Relaxed surfaces of In7AlSb8 (F-43m)

Miller indices refer to the conventional cell with roughly a = 13.2 Å. A slab's termination, or an adsorbate's site, needn't be the most stable one. Unless it was free, the lattice is the bulk crystal's, which may come from another functional.

A (110) slab (2 Al, 14 In and 16 Sb atoms), relaxed in r2SCAN+rVV10 with the first 16 atoms held:
32
Lattice="9.1546 0 0 0 12.9466 0 0 0 21.2837" pbc="T T F"
Sb 0 8.037 9.381
Sb 0 1.619 9.459
Sb 4.577 1.563 9.536
In 2.296 3.237 9.452
In 6.859 3.237 9.452
Sb 4.577 8.092 9.458
In 2.282 9.71 9.466
In 6.873 9.71 9.466
Al 4.577 0 11.747
Sb 2.288 4.855 11.747
Sb 6.867 4.855 11.747
In 0 6.483 11.747
In 4.577 6.473 11.747
Sb 2.366 11.383 11.747
Sb 6.788 11.383 11.747
In 0 12.937 11.747
Sb 2.287 10.995 6.902
Sb 6.867 10.995 6.902
Sb 2.18 4.633 6.96
Sb 6.975 4.633 6.96
In 4.577 5.928 7.69
In 0 12.393 7.695
In 4.577 12.382 7.71
Al 0 5.923 7.787
In 2.283 2.647 13.461
In 6.872 2.647 13.461
In 2.319 9.199 13.493
In 6.835 9.199 13.493
Sb 4.577 1.191 14.152
Sb 0 1.281 14.311
Sb 0 7.837 14.261
Sb 4.577 7.769 14.303

A (110) slab (2 Al, 14 In and 16 Sb atoms), relaxed in r2SCAN+rVV10 with the first 16 atoms held:
32
Lattice="9.1546 0 0 0 12.9466 0 0 0 21.2837" pbc="T T F"
Sb 2.18 4.633 5.71
Sb 6.975 4.633 5.71
Sb 2.287 10.995 5.652
Sb 6.867 10.995 5.652
In 4.577 5.928 6.44
In 0 12.393 6.445
Al 0 5.923 6.537
In 4.577 12.382 6.46
Sb 0 8.037 8.131
Sb 0 1.619 8.209
In 2.296 3.237 8.202
In 6.859 3.237 8.202
Sb 4.577 8.092 8.208
In 2.282 9.71 8.216
In 6.873 9.71 8.216
Sb 4.577 1.563 8.286
Al 4.577 0.04 10.526
Sb 2.292 4.872 10.517
Sb 6.863 4.872 10.517
Sb 2.365 11.432 10.465
Sb 6.79 11.432 10.465
In 0 0.077 10.613
In 0 6.54 10.58
In 4.577 6.549 10.618
In 2.288 2.687 12.249
In 6.866 2.687 12.249
In 2.32 9.292 12.258
In 6.834 9.292 12.258
Sb 4.577 1.212 12.933
Sb 0 7.937 13.056
Sb 4.577 7.883 13.13
Sb 0 1.353 13.158

A (110) slab with CO added as an adsorbate (2 Al, 1 C, 14 In, 1 O and 16 Sb atoms), relaxed in r2SCAN+rVV10 with the first 16 atoms held:
34
Lattice="9.1546 0 0 0 12.9466 0 0 0 21.2837" pbc="T T F"
Sb 0 1.281 5.723
Sb 4.577 7.769 5.73
Sb 0 7.837 5.772
Sb 4.577 1.191 5.882
In 2.319 9.199 6.541
In 6.835 9.199 6.541
In 2.283 2.647 6.572
In 6.872 2.647 6.572
Al 4.577 0 8.286
Sb 2.288 4.855 8.286
Sb 6.867 4.855 8.286
In 0 6.483 8.286
In 4.577 6.473 8.286
Sb 2.366 11.383 8.286
Sb 6.788 11.383 8.286
In 0 12.937 8.286
Sb 4.576 1.576 10.476
Sb 0 1.631 10.588
Sb 4.577 8.135 10.575
Sb 9.152 8.077 10.605
In 2.299 3.285 10.672
In 6.855 3.282 10.669
In 2.276 9.787 10.674
In 6.875 9.791 10.676
In 4.576 6.003 12.374
Al 9.153 6.099 12.397
In 0 12.45 12.393
In 4.573 12.445 12.35
Sb 2.194 4.696 13.13
Sb 6.957 4.694 13.128
Sb 2.291 11.066 13.219
Sb 6.86 11.074 13.221
C 9.147 7.313 14.032
O 9.143 7.962 14.96

A (110) slab with CO added as an adsorbate (2 Al, 1 C, 14 In, 1 O and 16 Sb atoms), relaxed in r2SCAN+rVV10 with the first 16 atoms held:
34
Lattice="9.1546 0 0 0 12.9466 0 0 0 21.2837" pbc="T T F"
Sb 0 1.281 5.723
Sb 4.577 7.769 5.73
Sb 0 7.837 5.772
Sb 4.577 1.191 5.882
In 2.319 9.199 6.541
In 6.835 9.199 6.541
In 2.283 2.647 6.572
In 6.872 2.647 6.572
Al 4.577 0 8.286
Sb 2.288 4.855 8.286
Sb 6.867 4.855 8.286
In 0 6.483 8.286
In 4.577 6.473 8.286
Sb 2.366 11.383 8.286
Sb 6.788 11.383 8.286
In 0 12.937 8.286
Sb 4.574 1.575 10.455
Sb 9.152 1.621 10.591
Sb 4.574 8.148 10.565
Sb 9.151 8.074 10.639
In 2.295 3.272 10.658
In 6.854 3.272 10.658
In 2.272 9.796 10.685
In 6.876 9.797 10.686
In 4.574 6.005 12.343
Al 9.151 5.974 12.251
In 4.574 12.541 12.431
In 9.151 12.451 12.412
Sb 2.186 4.703 13.114
Sb 6.961 4.702 13.114
Sb 2.295 11.079 13.222
Sb 6.854 11.079 13.223
C 4.57 1.181 14.41
O 4.568 1.717 15.399

A (110) slab with CO added as an adsorbate (2 Al, 1 C, 14 In, 1 O and 16 Sb atoms), relaxed in r2SCAN+rVV10 with the first 16 atoms held:
34
Lattice="9.1546 0 0 0 12.9466 0 0 0 21.2837" pbc="T T F"
Sb 0 1.281 5.723
Sb 4.577 7.769 5.73
Sb 0 7.837 5.772
Sb 4.577 1.191 5.882
In 2.319 9.199 6.541
In 6.835 9.199 6.541
In 2.283 2.647 6.572
In 6.872 2.647 6.572
Al 4.577 0 8.286
Sb 2.288 4.855 8.286
Sb 6.867 4.855 8.286
In 0 6.483 8.286
In 4.577 6.473 8.286
Sb 2.366 11.383 8.286
Sb 6.788 11.383 8.286
In 0 12.937 8.286
Sb 4.581 1.58 10.477
Sb 4.581 8.141 10.543
Sb 0.004 1.619 10.592
Sb 0.003 8.079 10.637
In 2.296 3.283 10.675
In 6.868 3.283 10.674
In 2.286 9.787 10.67
In 6.876 9.787 10.67
Al 0.005 5.995 12.269
In 4.583 6.093 12.434
In 0.004 12.434 12.395
In 4.582 12.449 12.352
Sb 2.189 4.72 13.122
Sb 6.976 4.719 13.121
Sb 2.304 11.06 13.219
Sb 6.86 11.061 13.219
C 4.591 7.586 14.493
O 4.601 8.067 15.511

A (110) slab (3 Al, 21 In and 24 Sb atoms), relaxed in r2SCAN+rVV10 with the first 16 atoms held:
48
Lattice="9.1546 0 0 0 12.9466 0 0 0 25.861" pbc="T T F"
Al 4.577 0 11.747
Sb 2.288 4.855 11.747
Sb 6.867 4.855 11.747
In 0 6.483 11.747
In 4.577 6.473 11.747
Sb 2.366 11.383 11.747
Sb 6.788 11.383 11.747
In 0 12.937 11.747
Sb 0 1.619 14.035
Sb 4.577 1.563 13.958
In 2.296 3.237 14.043
In 6.859 3.237 14.043
Sb 4.577 8.092 14.037
In 2.282 9.71 14.029
In 6.873 9.71 14.029
Sb 0 8.037 14.114
Sb 2.293 11.099 6.818
Sb 6.861 11.099 6.818
Sb 2.174 4.742 6.94
Sb 6.981 4.742 6.94
In 0 12.475 7.646
In 4.577 6.021 7.695
In 4.577 12.471 7.687
Al 0 6.029 7.812
In 2.293 3.286 9.382
In 6.862 3.286 9.382
Sb 0 8.126 9.438
In 2.29 9.81 9.358
In 6.864 9.81 9.358
Sb 0 1.644 9.467
Sb 4.577 8.162 9.486
Sb 4.577 1.598 9.578
Sb 2.214 4.971 16.276
Sb 6.941 4.971 16.276
Al 0 6.512 16.347
Sb 2.288 11.374 16.319
Sb 6.866 11.374 16.319
In 0 0.087 16.438
In 4.577 0.088 16.4
In 4.577 6.55 16.428
In 2.258 2.836 18.081
In 6.896 2.836 18.081
In 2.292 9.189 18.056
In 6.863 9.189 18.056
Sb 0 7.716 18.736
Sb 0 1.428 18.948
Sb 4.577 1.481 18.879
Sb 4.577 7.849 18.961

A (100) slab (2 Al, 14 In and 16 Sb atoms), relaxed in r2SCAN+rVV10:
32
Lattice="9.1546 0 0 0 9.1546 0 0 0 27.2866" pbc="T T F"
Sb 0.383 2.285 8.566
In 6.849 2.374 8.574
In 2.305 6.781 8.574
Sb 8.772 6.87 8.566
Sb 4.171 2.419 8.814
Sb 4.983 6.736 8.814
In 0 0 10.32
In 0 4.577 10.32
In 4.577 0 10.41
Al 4.577 4.577 10.467
Sb 6.894 0.031 12.029
Sb 6.82 4.539 11.971
Sb 2.335 4.615 11.971
Sb 2.261 9.123 12.029
In 2.272 2.309 13.593
In 6.883 6.846 13.593
In 6.886 2.305 13.693
In 2.269 6.849 13.693
Sb 0.038 2.242 15.316
Sb 4.546 2.316 15.258
Sb 4.609 6.838 15.258
Sb 9.117 6.912 15.316
Al 0 0 16.819
In 4.577 0 16.876
In 0 4.577 16.966
In 4.577 4.577 16.967
Sb 6.996 0.406 18.473
Sb 2.159 8.749 18.473
In 2.204 2.272 18.713
Sb 6.862 4.195 18.72
Sb 2.293 4.96 18.72
In 6.951 6.883 18.713

A (311) slab (3 Al, 21 In and 24 Sb atoms), relaxed in r2SCAN+rVV10 with the first 16 atoms held:
48
Lattice="9.1546 0 0 -4.5773 15.1812 0 0 0 24.5904" pbc="T T F"
Sb 4.577 0 11.074
Sb -2.289 7.59 11.074
Sb 2.289 7.59 11.074
Sb 4.577 15.087 11.091
In 2.282 4.824 11.559
In 6.873 4.824 11.559
In 0 12.417 11.571
Al 4.577 12.421 11.562
Sb 4.577 4.141 13.026
Sb -2.366 11.754 12.976
Sb 2.366 11.754 12.976
Sb 0 4.187 13.109
In 0 1.384 13.505
In 4.577 1.38 13.514
In -2.282 8.977 13.517
In 2.282 8.977 13.517
Sb 3.142 14.622 6.9
Sb -3.12 14.66 6.928
Sb 5.356 6.822 7.021
Sb -0.894 7.018 6.957
In -0.068 4.629 8.119
In 2.45 12.225 8.133
In -2.42 12.26 8.156
Al 4.802 4.56 8.26
Sb 2.411 3.512 8.985
Sb 0.011 11.092 8.997
Sb 6.882 3.227 9.166
Sb 4.594 10.889 9.323
In 6.911 0.388 9.506
In 2.238 0.587 9.496
In 4.607 8.014 9.518
In -0.051 8.178 9.485
Sb 2.27 0.567 14.946
Sb -0.02 8.093 14.936
Sb 6.883 0.669 14.975
Sb 4.597 8.295 14.97
Al 0.007 5.412 15.524
In 4.544 5.544 15.585
In -2.318 12.91 15.584
In 2.253 13.078 15.58
In 3.096 2.595 16.719
In 5.963 2.647 16.78
In 0.824 10.05 16.786
In 3.666 10.167 16.867
Sb 2.142 5.157 17.123
Sb 6.986 5.196 17.088
Sb -0.05 12.632 17.217
Sb 4.567 12.747 17.248

A (310) slab (5 Al, 35 In and 40 Sb atoms), relaxed in r2SCAN+rVV10 with the first 24 atoms held:
80
Lattice="12.9466 0 0 0 20.4703 0 0 0 24.5814" pbc="T T F"
Sb 1.563 12.352 11.232
Sb 1.619 2.048 11.267
Sb 8.037 1.977 11.302
In 3.237 7.174 11.27
In 9.71 7.155 11.264
Sb 8.092 12.282 11.267
In 3.237 17.403 11.258
In 9.71 17.397 11.277
Sb 11.383 15.318 12.221
In 0 0 12.291
Al 6.473 0 12.291
Sb 4.855 5.117 12.29
In 0.01 10.235 12.291
In 6.463 10.235 12.291
Sb 4.855 15.353 12.291
Sb 11.383 5.152 12.36
In 3.237 3.067 13.324
In 9.71 3.074 13.305
Sb 1.563 8.119 13.349
Sb 8.092 8.189 13.314
In 3.237 13.296 13.311
In 9.71 13.315 13.317
Sb 1.619 18.423 13.314
Sb 8.037 18.493 13.279
Sb 7.518 0.817 7.097
Sb 7.544 10.823 7.255
Sb 5.437 2.721 7.806
Sb 5.519 12.865 7.792
Sb 11.571 2.962 7.967
In 10.508 5.522 8.014
In 10.568 15.66 8.048
Sb 11.73 13.153 8.08
In 7.029 18.984 8.573
In 12.573 7.345 8.71
Al 6.95 8.743 8.755
In 12.531 17.561 8.766
Sb 1.997 5.96 9.025
In 9.606 1.287 9.068
Sb 7.987 6.29 9.092
In 9.688 11.484 9.092
Sb 1.894 16.088 9.128
Sb 8.055 16.411 9.098
In 3.785 1.387 9.607
In 3.725 11.675 9.553
In 6.442 4.055 10.175
In 0.049 4.16 10.164
Sb 4.832 9.186 10.24
Sb 11.274 9.313 10.21
In 6.416 14.27 10.163
Al 0.043 14.357 10.186
Sb 11.241 19.586 10.192
Sb 4.937 19.43 10.377
Sb 4.937 1.04 14.204
Sb 4.832 11.284 14.342
Sb 11.241 0.885 14.389
Al 0.043 6.113 14.395
In 6.416 6.2 14.418
Sb 11.274 11.158 14.371
In 0.049 16.311 14.417
In 6.442 16.416 14.406
In 3.725 8.796 15.029
In 3.785 19.084 14.974
Sb 8.055 4.059 15.483
Sb 1.894 4.382 15.454
In 9.688 8.986 15.489
Sb 7.987 14.18 15.489
In 9.606 19.183 15.514
Sb 1.997 14.511 15.556
In 12.531 2.909 15.816
Al 6.95 11.728 15.826
In 12.573 13.126 15.872
In 7.029 1.486 16.008
In 10.568 4.81 16.534
Sb 11.73 7.318 16.501
In 10.508 14.948 16.567
Sb 11.571 17.509 16.615
Sb 5.519 7.606 16.79
Sb 5.437 17.749 16.775
Sb 7.544 9.647 17.326
Sb 7.518 19.654 17.484

A (210) slab (4 Al, 28 In and 32 Sb atoms), relaxed in r2SCAN+rVV10 with the first 20 atoms held:
64
Lattice="12.9466 0 0 -6.4733 14.4747 0 0 0 25.9205" pbc="T T F"
Sb 4.91 12.279 11.439
Sb 8.037 4.992 11.538
Sb 1.619 5.067 11.513
Sb -1.619 12.304 11.513
In 0 2.895 12.237
Al 6.473 2.895 12.237
In -3.237 10.123 12.232
In 3.237 10.141 12.241
Sb 8.037 0.798 12.936
Sb 1.619 0.723 12.961
Sb -1.563 7.986 13.034
Sb 4.855 7.961 12.96
In 3.237 5.785 13.693
In 9.71 5.794 13.675
In 0.01 13.027 13.684
In 6.463 13.027 13.684
Sb 4.91 3.594 14.334
Sb -1.619 3.619 14.408
Sb 1.563 10.782 14.432
Sb -4.855 10.857 14.408
Sb 4.395 11.501 7.44
Sb -2.316 11.746 7.374
In 5.948 0.15 7.456
Sb 5.005 6.487 8.262
Sb -1.475 6.688 8.312
Sb 2.248 13.35 8.309
In 3.688 8.977 8.492
In -2.87 9.169 8.504
Sb -4.507 13.395 8.481
In 1.443 2.038 8.57
In 0.022 11.747 9.284
Al 6.417 11.692 9.318
In 3.59 4.413 9.592
In 10.191 4.624 9.738
Sb 11.527 2.125 9.863
Sb 5.168 2.086 10.013
Sb 1.458 9.425 10.093
Sb 7.826 9.504 10.107
In 9.735 0.01 10.742
In 6.361 7.144 10.687
In -0.088 7.193 10.748
In 3.297 0.042 10.801
Al 0.057 8.692 15.106
In 3.138 1.521 15.218
In 9.599 1.511 15.203
In 6.503 8.692 15.18
Sb -1.802 13.713 15.799
Sb 4.629 13.693 15.808
Sb 1.754 6.684 15.978
Sb 8.317 6.582 16.057
In 6.931 4.096 16.267
In 0.363 4.203 16.339
In -3.277 11.43 16.664
In 3.173 11.354 16.7
In 4.686 6.758 17.265
Al -6.185 14.115 17.264
In -1.772 6.597 17.379
Sb -1.116 9.657 17.384
In 0.401 14.01 17.465
Sb 1.632 1.975 17.603
Sb 5.411 9.814 17.629
Sb 8.258 2.03 17.676
Sb 7.438 11.807 18.476
Sb 0.939 11.434 18.572

A (531) slab (5 Al, 35 In and 40 Sb atoms), relaxed in r2SCAN+rVV10 with the first 28 atoms held:
80
Lattice="15.8562 0 0 -2.6427 15.6345 0 0 0 25.2727" pbc="T T F"
In 0 0 10.717
In 7.92 0.003 10.712
In 6.603 7.821 10.725
In 14.531 7.808 10.718
Sb 3.919 7.317 11.472
Sb 11.847 7.454 11.547
Sb 10.57 15.188 11.538
Sb 2.643 15.142 11.621
In 3.968 2.007 11.803
In 11.896 2.019 11.809
In 2.651 9.825 11.816
Al 10.571 9.827 11.811
Sb 1.322 1.564 12.632
Sb 9.25 1.563 12.632
Sb 0 9.381 12.631
Sb 8.018 9.396 12.604
In -0.008 4.023 12.9
In 7.928 4.02 12.905
In -1.325 11.841 12.914
In 6.603 11.829 12.907
Sb 5.285 3.573 13.726
Sb 11.847 11.338 13.661
Sb 3.919 11.474 13.735
Sb 13.214 3.528 13.809
In 3.968 6.039 13.998
In 11.896 6.027 13.991
Al 2.643 13.848 13.999
In 10.579 13.845 14.004
Sb 9.814 15.397 7.309
Sb 3.391 7.295 7.359
Sb 15.193 0.82 7.971
Sb 6.039 8.643 7.981
Sb -1.357 8.782 8.018
Sb 8.08 1.069 8.057
In 2.449 0.875 8.244
In 9.155 8.574 8.152
In 1.435 9.127 8.176
Al 10.713 1.484 8.29
In 14.598 3.346 9.024
In 5.253 11.123 9.039
In 6.747 3.309 9.079
In 13.355 11.082 9.116
In 1.343 14.085 9.241
Sb 3.926 3.329 9.257
In 10.547 6.197 9.323
Sb 11.815 3.616 9.363
Sb 10.528 10.978 9.364
Sb 2.501 11.407 9.382
In 9.396 13.633 9.506
Al 2.848 5.815 9.555
Sb 0.216 5.367 10.354
Sb 8.013 5.395 10.445
Sb 6.692 13.148 10.368
Sb -1.208 13.202 10.422
Sb 9.138 5.824 14.739
Sb 0.031 13.637 14.678
Sb 1.298 5.646 14.789
Sb 7.924 13.445 14.762
In 9.239 0.253 15.135
In 0.989 0.374 15.239
In -0.195 8.046 15.161
In 7.572 8.291 15.242
In 4.762 1.708 15.869
In 11.32 9.546 15.869
Sb 3.998 14.985 16.01
Al 13.224 2.163 16.142
Sb 13.129 7.237 16.246
Sb 5.078 7.511 16.214
In 3.874 10.117 16.221
Sb 11.677 15.32 16.207
In 9.904 3.781 16.363
In 0.578 11.584 16.389
In 0.719 3.796 16.807
In 7.207 11.777 16.878
Sb 10.791 1.428 17.265
Sb 2.409 1.61 17.402
Sb 1.304 9.227 17.365
Sb 8.919 9.573 17.411
Sb 13.992 4.248 17.727
Sb 4.625 12.559 17.778

A (511) slab (5 Al, 35 In and 40 Sb atoms), relaxed in r2SCAN+rVV10 with the first 24 atoms held:
80
Lattice="9.1546 0 0 -4.5773 23.7843 0 0 0 26.4961" pbc="T T F"
Al 4.577 4.405 11.842
In -2.296 16.303 11.844
In 2.296 16.303 11.844
In 0 4.402 11.851
Sb 0 11.452 12.153
Sb 4.577 11.512 12.227
Sb -2.288 23.344 12.154
Sb 2.288 23.344 12.154
In 0 8.809 13.088
In 4.577 8.812 13.078
In -2.296 20.694 13.086
In 2.296 20.694 13.086
Sb 2.366 3.979 13.346
Sb 6.788 3.979 13.346
Sb 4.577 15.766 13.431
Sb 0 15.856 13.399
In 2.282 1.328 14.335
In 6.873 1.328 14.335
In 0 13.211 14.343
Al 4.577 13.214 14.333
Sb 2.289 8.368 14.645
Sb 6.865 8.368 14.645
Sb 0 20.261 14.645
Sb 4.577 20.321 14.719
Sb 1.445 5.844 7.028
Sb 7.703 5.86 7.02
Sb 3.616 17.852 7.043
Sb 0.715 17.94 7.225
Sb 1.469 10.111 8.22
Sb -1.461 10.15 8.225
Sb -3.638 21.99 8.189
Sb -0.717 21.881 8.308
In 2.122 3.7 8.63
In 6.982 3.731 8.628
In 0.058 15.659 8.644
In 4.378 15.679 8.583
In 4.587 19.485 9.249
In 2.135 7.534 9.295
In 7.005 7.568 9.271
Al -0.002 19.476 9.414
Sb -2.367 14.542 9.583
Sb 4.558 2.71 9.732
Sb -0.035 2.391 9.834
Sb 2.244 14.328 9.796
In 2.263 11.536 10.523
In 6.896 11.698 10.471
In 4.615 23.363 10.495
In -0.031 23.584 10.467
Sb 4.586 6.992 10.804
Sb -2.243 18.889 10.846
Sb 2.249 19.035 10.882
Sb -0.022 7.011 11.011
In 6.731 5.628 15.568
In 2.174 5.666 15.556
In -0.058 17.605 15.568
In 4.548 17.586 15.558
Sb -2.4 12.996 15.886
Sb 2.381 12.981 15.889
Sb 0.005 0.902 15.978
Sb 4.588 1.106 15.986
In 2.224 10.294 16.757
In 6.768 10.355 16.828
Al 4.552 22.116 16.757
In -0.012 22.175 16.758
Al -0.467 7.786 16.913
Sb 4.456 4.976 17.206
Sb 2.249 16.826 17.152
Sb -2.331 16.867 17.229
Sb -0.097 5.229 17.274
In 7.53 2.6 17.727
In -0.628 14.348 17.829
In -2.262 19.486 17.945
In 2.312 19.4 18.023
In 4.477 7.552 18.087
Sb -0.067 9.801 18.447
Sb -2.421 22.105 18.449
Sb 2.388 22.04 18.456
Sb 4.481 10.176 18.602
In 2.375 14.092 18.747
In 4.675 2.282 18.827

A (511) slab (5 Al, 35 In and 40 Sb atoms), relaxed in r2SCAN+rVV10 with the first 28 atoms held:
80
Lattice="9.1546 0 0 -4.5773 23.7843 0 0 0 26.7978" pbc="T T F"
In 0 0 11.895
In 4.577 0.003 11.885
In 2.296 11.885 11.893
In 6.859 11.885 11.893
Sb 0 7.047 12.206
Sb 4.577 6.957 12.238
Sb -2.211 18.954 12.153
Sb 2.211 18.954 12.153
In 0 4.402 13.15
Al 4.577 4.405 13.14
In -2.296 16.303 13.142
In 2.296 16.303 13.142
Sb 0 11.452 13.452
Sb 4.577 11.512 13.526
Sb -2.288 23.344 13.452
Sb 2.288 23.344 13.452
In 0 8.809 14.386
In 4.577 8.812 14.377
In -2.296 20.694 14.384
In 2.296 20.694 14.384
Sb 2.366 3.979 14.645
Sb 6.788 3.979 14.645
Sb 4.577 15.766 14.729
Sb 0 15.856 14.697
In 2.282 1.328 15.634
In 6.873 1.328 15.634
In 0 13.211 15.641
Al 4.577 13.214 15.632
Sb 3.664 13.325 7.081
Sb 6.445 1.29 7.193
Sb 0.762 13.189 7.237
Sb 1.496 5.633 8.193
Sb 7.734 5.725 8.195
In 3.81 0.98 8.291
Sb -0.774 17.712 8.625
In 4.499 11.175 8.656
Sb 5.578 17.621 8.745
Al 0.203 11.135 8.799
In 2.423 22.935 8.875
In 6.928 3.195 9.274
In 4.576 14.947 9.287
In 0.007 15.004 9.348
In 2.214 3.182 9.484
Sb 6.974 10.113 9.627
Sb -4.14 22.154 9.584
Sb -0.137 21.996 9.657
Sb 2.284 9.874 9.844
In 6.923 7.203 10.5
In 2.258 7.029 10.562
In 4.582 19.587 10.636
Al -0.061 19.433 10.651
Sb -2.292 14.476 10.933
Sb -0.049 2.597 10.999
Sb 4.652 2.801 11.03
Sb 2.303 14.619 10.957
Sb 4.539 20.145 15.888
Sb 0.042 20.222 15.882
Sb 6.852 8.4 16.001
Sb 2.284 8.524 16.022
In 6.855 5.681 16.925
In 2.284 5.827 16.889
In 4.596 17.516 16.969
In 0.047 17.646 16.951
Sb 2.397 12.574 17.137
Sb -2.427 12.762 17.225
Sb -0.005 0.677 17.301
Sb 4.609 0.883 17.313
In -0.83 10.235 17.745
Al -3.962 21.877 17.709
In -0.614 22.005 17.88
In 1.851 14.981 18.4
In -1.104 14.913 18.53
Sb -0.035 5.602 18.604
Sb 4.595 5.735 18.636
In 0.872 3.012 18.722
Sb 2.347 17.643 18.707
Sb -2.283 17.77 18.672
In 3.69 3.154 18.766
In 2.107 9.875 18.766
Sb -2.435 20.616 19.531

A (511) slab (5 Al, 35 In and 40 Sb atoms), relaxed in r2SCAN+rVV10 with the first 28 atoms held:
80
Lattice="9.1546 0 0 -4.5773 23.7843 0 0 0 26.7978" pbc="T T F"
In 0 0 11.895
In 4.577 0.003 11.885
In 2.296 11.885 11.893
In 6.859 11.885 11.893
Sb 0 7.047 12.206
Sb 4.577 6.957 12.238
Sb -2.211 18.954 12.153
Sb 2.211 18.954 12.153
In 0 4.402 13.15
Al 4.577 4.405 13.14
In -2.296 16.303 13.142
In 2.296 16.303 13.142
Sb 0 11.452 13.452
Sb 4.577 11.512 13.526
Sb -2.288 23.344 13.452
Sb 2.288 23.344 13.452
In 0 8.809 14.386
In 4.577 8.812 14.377
In -2.296 20.694 14.384
In 2.296 20.694 14.384
Sb 2.366 3.979 14.645
Sb 6.788 3.979 14.645
Sb 4.577 15.766 14.729
Sb 0 15.856 14.697
In 2.282 1.328 15.634
In 6.873 1.328 15.634
In 0 13.211 15.641
Al 4.577 13.214 15.632
Sb 3.665 13.351 7.096
Sb 6.382 1.273 7.213
Sb 0.762 13.208 7.249
Sb 1.493 5.631 8.204
Sb 7.732 5.729 8.202
In 3.764 0.895 8.36
Sb 5.549 17.648 8.622
Sb -0.772 17.718 8.6
In 4.504 11.199 8.656
Al 0.21 11.148 8.799
In 2.44 22.923 8.881
In 6.909 3.196 9.263
In 4.581 14.999 9.294
In 0.007 15.031 9.361
In 2.201 3.178 9.493
Sb 6.978 10.122 9.624
Sb -4.139 22.141 9.599
Sb -0.113 21.973 9.669
Sb 2.291 9.881 9.839
In 6.921 7.221 10.498
In 2.259 7.047 10.563
Al -0.064 19.397 10.649
In 4.593 19.534 10.605
Sb -2.293 14.48 10.935
Sb -0.073 2.597 10.998
Sb 4.644 2.804 11.03
Sb 2.308 14.617 10.961
Sb 4.539 20.145 15.889
Sb 0.043 20.22 15.884
Sb 6.851 8.382 15.997
Sb 2.286 8.515 16.023
In 6.841 5.664 16.937
In 2.275 5.817 16.89
In 0.048 17.642 16.949
In 4.588 17.513 16.968
Sb 2.397 12.576 17.139
Sb -2.429 12.783 17.233
Sb -0.005 0.67 17.3
Sb 4.609 0.878 17.315
In -0.872 10.253 17.725
Al -3.958 21.869 17.714
In -0.613 21.998 17.886
In 1.853 14.98 18.413
Sb -0.042 5.587 18.608
Sb 4.581 5.733 18.646
In -1.1 14.929 18.556
In 0.874 2.997 18.722
In 2.044 9.891 18.733
Sb 2.344 17.643 18.712
Sb -2.288 17.771 18.666
In 3.692 3.144 18.771
Sb -2.433 20.611 19.542

A (221) slab (5 Al, 35 In and 40 Sb atoms), relaxed in r2SCAN+rVV10 with the first 32 atoms held:
80
Lattice="9.1546 0 0 0 27.4638 0 0 0 24.5961" pbc="T T F"
In 4.577 9.145 10.417
Al 0 9.155 10.413
In 0 22.896 10.41
In 4.577 22.886 10.413
Sb 2.211 7.681 10.934
Sb 6.944 7.681 10.934
Sb 2.288 21.36 10.953
Sb 6.867 21.36 10.953
In 2.282 12.971 11.499
In 6.873 12.971 11.499
In 2.282 26.699 11.486
In 6.873 26.699 11.486
Sb 0 11.365 11.977
Sb 4.577 11.443 12.031
Sb 4.577 25.176 12.032
Sb 0 25.149 12.123
In 0 3.052 12.571
In 4.577 3.061 12.568
In 0 16.774 12.574
Al 4.577 16.783 12.571
Sb 2.289 1.525 13.111
Sb 6.865 1.525 13.111
Sb 2.366 15.31 13.092
Sb 6.788 15.31 13.092
In 2.296 6.864 13.643
In 6.859 6.864 13.643
In 2.296 20.6 13.656
In 6.859 20.6 13.656
Sb 4.577 18.994 14.134
Sb 0 5.341 14.19
Sb 0 19.072 14.189
Sb 4.577 5.314 14.281
In 0 1.662 7.146
In 4.577 15.516 7.22
Sb 4.577 9.433 7.559
Sb 4.577 23.265 7.566
Sb 0 23.445 7.624
Sb 0 9.443 7.749
In 2.306 11.028 7.934
In 6.849 11.028 7.934
In 2.374 24.934 7.937
In 6.781 24.934 7.937
Sb 2.177 0.149 8.747
Sb 6.978 0.149 8.747
Sb 2.572 13.708 8.713
Sb 6.582 13.708 8.713
In 0 14.685 8.757
Al 4.577 1.169 8.918
Sb 0 3.422 9.68
Sb 4.577 3.738 9.718
Sb 0 17.384 9.715
In 2.147 5.166 9.808
In 7.008 5.166 9.808
Sb 4.577 17.125 9.86
In 2.391 18.842 9.863
In 6.764 18.842 9.863
In 0 10.32 14.71
Al 0 24.078 14.673
In 4.577 10.591 14.752
In 4.577 24.29 14.756
Sb 2.231 22.785 15.416
Sb 6.924 22.785 15.416
Sb 2.348 8.958 15.51
Sb 6.807 8.958 15.51
Sb 0 13.02 15.584
Sb 0 26.614 15.578
In 2.484 0.571 15.845
In 6.671 0.571 15.845
In 2.48 14.397 15.862
In 6.675 14.397 15.862
Al 4.577 3.753 16.44
In 0 3.741 16.504
In 0 17.517 16.52
Sb 4.577 12.688 16.638
In 4.577 17.547 16.55
Sb 4.577 26.359 16.671
Sb 2.398 2.817 17.632
Sb 6.757 2.817 17.632
Sb 2.284 16.525 17.77
Sb 6.871 16.525 17.77
